Relaxed surfaces of CaCuO2 (P4/mmm)

Miller indices refer to the conventional cell with roughly a = 3.8 Å, c = 3.2 Å. A slab's termination, or an adsorbate's site, needn't be the most stable one. Unless it was free, the lattice is the bulk crystal's, which may come from another functional.

A (112) slab (16 Ca, 16 Cu and 32 O atoms), relaxed in r2SCAN:
64
Lattice="5.4261 0 0 0 12.5604 0 0 0 25.9476" pbc="T T F"
O 3.708 2.047 7.815
O 1.718 8.328 7.815
Cu 2.677 0.686 8.286
Ca 2.845 3.97 8.335
Cu 2.75 6.966 8.286
Ca 2.581 10.25 8.335
O 4.183 5.917 8.821
O 1.243 12.197 8.822
O 1.497 5.749 9.056
O 3.929 12.03 9.056
Ca 5.238 1.435 9.42
Ca 0.188 7.715 9.42
Cu 0.031 4.673 9.524
Cu 5.395 10.953 9.524
O 1.234 3.276 9.923
O 4.192 9.556 9.923
O 3.988 3.673 10.356
O 1.438 9.953 10.356
Cu 2.652 2.371 10.878
Cu 2.775 8.651 10.878
Ca 2.815 5.609 11.02
Ca 2.611 11.889 11.02
O 4.032 1.24 11.61
O 1.394 7.52 11.611
O 1.325 1.21 11.65
O 4.101 7.491 11.65
Ca 5.417 3.12 12.226
Ca 0.01 9.4 12.226
Cu 5.382 0.046 12.298
Cu 0.044 6.326 12.298
O 1.391 5.07 12.833
O 4.035 11.35 12.833
O 4.104 5.234 13.115
O 1.322 11.514 13.115
Cu 2.757 3.977 13.649
Cu 2.669 10.258 13.649
Ca 2.723 0.903 13.721
Ca 2.703 7.183 13.721
O 1.388 2.813 14.298
O 4.107 2.784 14.337
O 1.319 9.064 14.337
O 4.038 9.093 14.298
Ca 0.102 4.695 14.928
Ca 5.324 10.975 14.928
Cu 0.061 1.653 15.069
Cu 5.365 7.933 15.069
O 4.151 0.351 15.592
O 1.275 6.631 15.592
O 1.479 0.748 16.025
O 3.947 7.028 16.025
Cu 2.744 5.631 16.424
Cu 2.682 11.911 16.424
Ca 2.901 2.589 16.528
Ca 2.525 8.869 16.528
O 4.21 4.554 16.892
O 1.216 10.834 16.892
O 1.47 4.387 17.126
O 3.956 10.667 17.126
Ca 5.294 0.054 17.612
Ca 0.132 6.334 17.612
Cu 0.036 3.338 17.662
Cu 5.39 9.618 17.662
O 4.431 1.976 18.133
O 0.995 8.256 18.133

A (112) slab (16 Ca, 16 Cu and 32 O atoms), relaxed in r2SCAN with the first 24 atoms held:
64
Lattice="5.4261 0 0 0 12.5604 0 0 0 25.2647" pbc="T T F"
Cu 2.713 2.388 10.925
Ca 2.713 5.528 10.925
Cu 2.713 8.668 10.925
Ca 2.713 11.808 10.925
O 1.357 1.216 11.608
O 4.07 1.216 11.608
O 1.357 7.496 11.608
O 4.07 7.496 11.608
Cu 0 0.044 12.291
Ca 0 3.184 12.291
Cu 0 6.324 12.291
Ca 0 9.464 12.291
O 1.357 5.152 12.974
O 4.07 5.152 12.974
O 1.357 11.432 12.974
O 4.07 11.432 12.974
Ca 2.713 0.84 13.657
Cu 2.713 3.98 13.657
Ca 2.713 7.12 13.657
Cu 2.713 10.26 13.657
O 1.357 2.808 14.34
O 4.07 2.808 14.34
O 1.357 9.088 14.34
O 4.07 9.088 14.34
O 1.504 1.986 7.826
O 3.922 1.986 7.826
O 1.504 8.267 7.826
O 3.922 8.267 7.826
Cu 2.713 0.756 8.204
Ca 2.713 3.831 8.227
Cu 2.713 7.036 8.204
Ca 2.713 10.111 8.227
O 1.412 5.783 8.939
O 4.014 5.783 8.939
O 1.412 12.063 8.939
O 4.014 12.063 8.939
Ca 0 1.432 9.377
Ca 0 7.712 9.377
Cu 0 4.696 9.542
Cu 0 10.976 9.542
O 1.336 3.609 10.349
O 4.09 3.609 10.349
O 1.336 9.889 10.349
O 4.09 9.889 10.349
Ca 0 4.734 14.928
Ca 0 11.014 14.928
Cu 0 1.679 15.124
Cu 0 7.959 15.124
O 1.364 0.514 15.869
O 4.062 0.514 15.869
O 1.364 6.794 15.869
O 4.062 6.794 15.869
Ca 2.713 2.568 16.303
Ca 2.713 8.849 16.303
Cu 2.713 5.559 16.47
Cu 2.713 11.839 16.47
O 1.349 4.365 17.035
O 4.077 4.365 17.035
O 1.349 10.645 17.035
O 4.077 10.645 17.035
Ca 0 6.16 17.578
Ca 0 12.441 17.578
Cu 0 3.159 17.677
Cu 0 9.44 17.677

A (101) slab (20 Ca, 20 Cu and 40 O atoms), relaxed in r2SCAN:
80
Lattice="7.6737 0 0 0 9.9437 0 0 0 27.2205" pbc="T T F"
O 5.755 3.173 7.793
O 1.918 8.145 7.793
Cu 5.755 1.557 8.634
Cu 1.918 6.528 8.634
Cu 1.918 1.487 8.811
O 0.077 1.554 8.791
O 3.76 1.554 8.791
Ca 3.979 3.98 8.762
Ca 7.531 3.98 8.762
O 3.914 6.526 8.791
Cu 5.755 6.459 8.811
O 7.597 6.526 8.791
Ca 0.143 8.952 8.762
Ca 3.694 8.952 8.762
O 1.918 4.859 9.688
O 5.755 9.831 9.688
O 1.918 0.065 10.101
O 5.755 5.036 10.101
Cu 1.918 3.517 11.083
Cu 5.755 8.488 11.083
Ca 3.846 1.062 11.162
Ca 7.664 1.062 11.162
Cu 5.755 3.544 11.231
O 3.845 3.558 11.191
O 7.665 3.558 11.191
Ca 0.01 6.034 11.162
Ca 3.827 6.034 11.162
O 0.008 8.53 11.191
Cu 1.918 8.515 11.231
O 3.829 8.53 11.191
O 5.755 2.019 12.368
O 1.918 2.092 12.388
O 1.918 6.991 12.368
O 5.755 7.064 12.388
O 0 0.586 13.61
Cu 1.918 0.593 13.594
O 3.837 0.586 13.61
Cu 5.755 0.579 13.627
Ca 0.032 3.072 13.61
Ca 3.805 3.072 13.61
O 0 5.557 13.61
Cu 1.918 5.55 13.627
O 3.837 5.557 13.61
Cu 5.755 5.564 13.594
Ca 3.869 8.043 13.61
Ca 7.642 8.043 13.61
O 1.918 4.051 14.832
O 5.755 9.023 14.832
O 5.755 4.124 14.853
O 1.918 9.096 14.853
O 3.845 2.585 16.03
Cu 5.755 2.599 15.989
O 7.665 2.585 16.03
O 0.008 7.556 16.03
Cu 1.918 7.571 15.989
O 3.829 7.556 16.03
Ca 0.01 0.109 16.059
Ca 3.827 0.109 16.059
Cu 1.918 2.626 16.138
Ca 3.846 5.081 16.058
Ca 7.664 5.081 16.058
Cu 5.755 7.598 16.138
O 5.755 1.107 17.12
O 1.918 6.078 17.12
O 1.918 1.284 17.533
O 5.755 6.256 17.533
O 0.077 4.589 18.43
O 3.76 4.589 18.43
Cu 1.918 4.656 18.409
O 3.914 9.56 18.43
Cu 5.755 9.628 18.409
O 7.597 9.56 18.43
Ca 3.979 2.163 18.459
Ca 7.531 2.163 18.459
Ca 0.143 7.135 18.459
Ca 3.694 7.135 18.459
Cu 5.755 4.587 18.586
Cu 1.918 9.559 18.586
O 5.755 2.97 19.427
O 1.918 7.942 19.427

A (102) slab (14 Ca, 14 Cu and 28 O atoms), relaxed in r2SCAN:
56
Lattice="7.6737 0 0 3.8369 8.2996 0 0 0 25.2521" pbc="T T F"
O 5.687 3.233 7.184
Cu 5.687 4.946 7.556
Ca 3.967 2.287 8.277
Ca 7.407 2.287 8.277
O 5.687 6.454 8.499
O 9.524 6.462 8.607
Cu 1.85 0.015 8.811
Cu 9.524 8.215 9.009
O 3.772 0.076 9.057
O 7.602 0.076 9.057
O 1.85 1.929 9.15
Ca 3.746 6.032 9.691
Ca 7.628 6.032 9.691
O 5.687 1.701 9.757
O 3.764 3.536 10.272
O 7.61 3.536 10.272
Cu 1.85 3.557 10.277
Cu 5.687 3.574 10.385
Ca 3.814 1.136 11.186
Ca 7.56 1.136 11.186
O 5.687 5.273 11.223
O 9.524 5.209 11.275
Cu 5.687 7.04 11.924
Cu 9.524 7.018 11.918
O 3.767 7.062 11.939
O 7.607 7.062 11.939
O 1.85 0.534 12.629
O 5.687 0.534 12.629
Ca 3.769 4.683 12.629
Ca 7.606 4.683 12.629
Cu 1.85 2.327 13.333
O 3.77 2.305 13.319
Cu 5.687 2.349 13.34
O 7.604 2.305 13.319
O 9.524 4.093 14.035
O 5.687 4.157 13.983
Ca 7.651 8.231 14.071
Ca 11.397 8.231 14.071
Cu 9.524 5.793 14.873
O 3.773 5.831 14.985
Cu 5.687 5.81 14.981
O 7.601 5.831 14.985
O 9.524 7.666 15.501
Ca 3.791 3.335 15.566
Ca 7.583 3.335 15.566
O 5.687 7.437 16.108
O 3.772 0.991 16.201
O 7.602 0.991 16.201
Cu 5.687 1.151 16.249
Cu 1.85 1.052 16.447
O 5.687 2.905 16.651
O 1.85 2.913 16.759
Ca 3.57 7.08 16.981
Ca 7.804 7.08 16.981
Cu 9.524 4.421 17.702
O 9.524 6.134 18.074

A (201) slab (14 Ca, 14 Cu and 28 O atoms), relaxed in r2SCAN:
56
Lattice="7.6737 0 0 3.8369 7.3967 0 0 0 26.501" pbc="T T F"
Ca 3.837 4.644 7.755
O 3.837 6.885 8.094
Cu 5.772 7.107 8.333
Cu 9.575 7.107 8.333
O 7.674 7.206 8.345
O 2.081 3.336 8.381
O 5.593 3.335 8.381
Ca 7.674 2.271 8.948
Ca 3.837 1.97 9.24
O 1.81 0.693 9.992
O 5.864 0.693 9.992
O 3.837 4.426 10.045
Cu 5.765 4.353 9.952
Cu 9.583 4.353 9.952
O 7.674 4.258 10.066
Ca 7.674 6.641 10.744
Ca 3.837 6.754 10.78
Cu 1.9 1.648 11.609
O 3.837 1.594 11.563
Cu 5.774 1.648 11.609
O 5.795 5.353 11.582
O 9.552 5.353 11.582
O 7.674 1.657 11.708
Ca 3.837 4.008 12.439
Ca 7.674 3.985 12.426
O 3.837 6.309 13.224
O 1.989 2.629 13.251
O 5.685 2.629 13.251
Cu 5.755 6.327 13.251
O 7.674 6.345 13.277
Cu 9.592 6.327 13.251
Ca 3.837 1.25 14.062
Ca 7.674 1.273 14.075
O 7.674 3.6 14.793
Cu 1.9 3.61 14.892
Cu 5.774 3.61 14.892
O 3.837 3.664 14.938
O 5.715 7.302 14.919
O 9.632 7.302 14.919
Ca 7.674 5.901 15.721
Ca 3.837 6.013 15.757
O 7.674 1 16.435
O 3.837 0.832 16.456
Cu 1.909 0.905 16.549
Cu 5.765 0.905 16.549
O 5.864 4.565 16.509
O 9.484 4.565 16.509
Ca 3.837 3.288 17.261
Ca 7.674 2.987 17.553
O 2.081 1.922 18.12
O 5.593 1.922 18.12
O 3.837 5.448 18.156
Cu 5.738 5.548 18.168
Cu 9.609 5.548 18.168
O 7.674 5.77 18.407
Ca 3.837 0.614 18.746
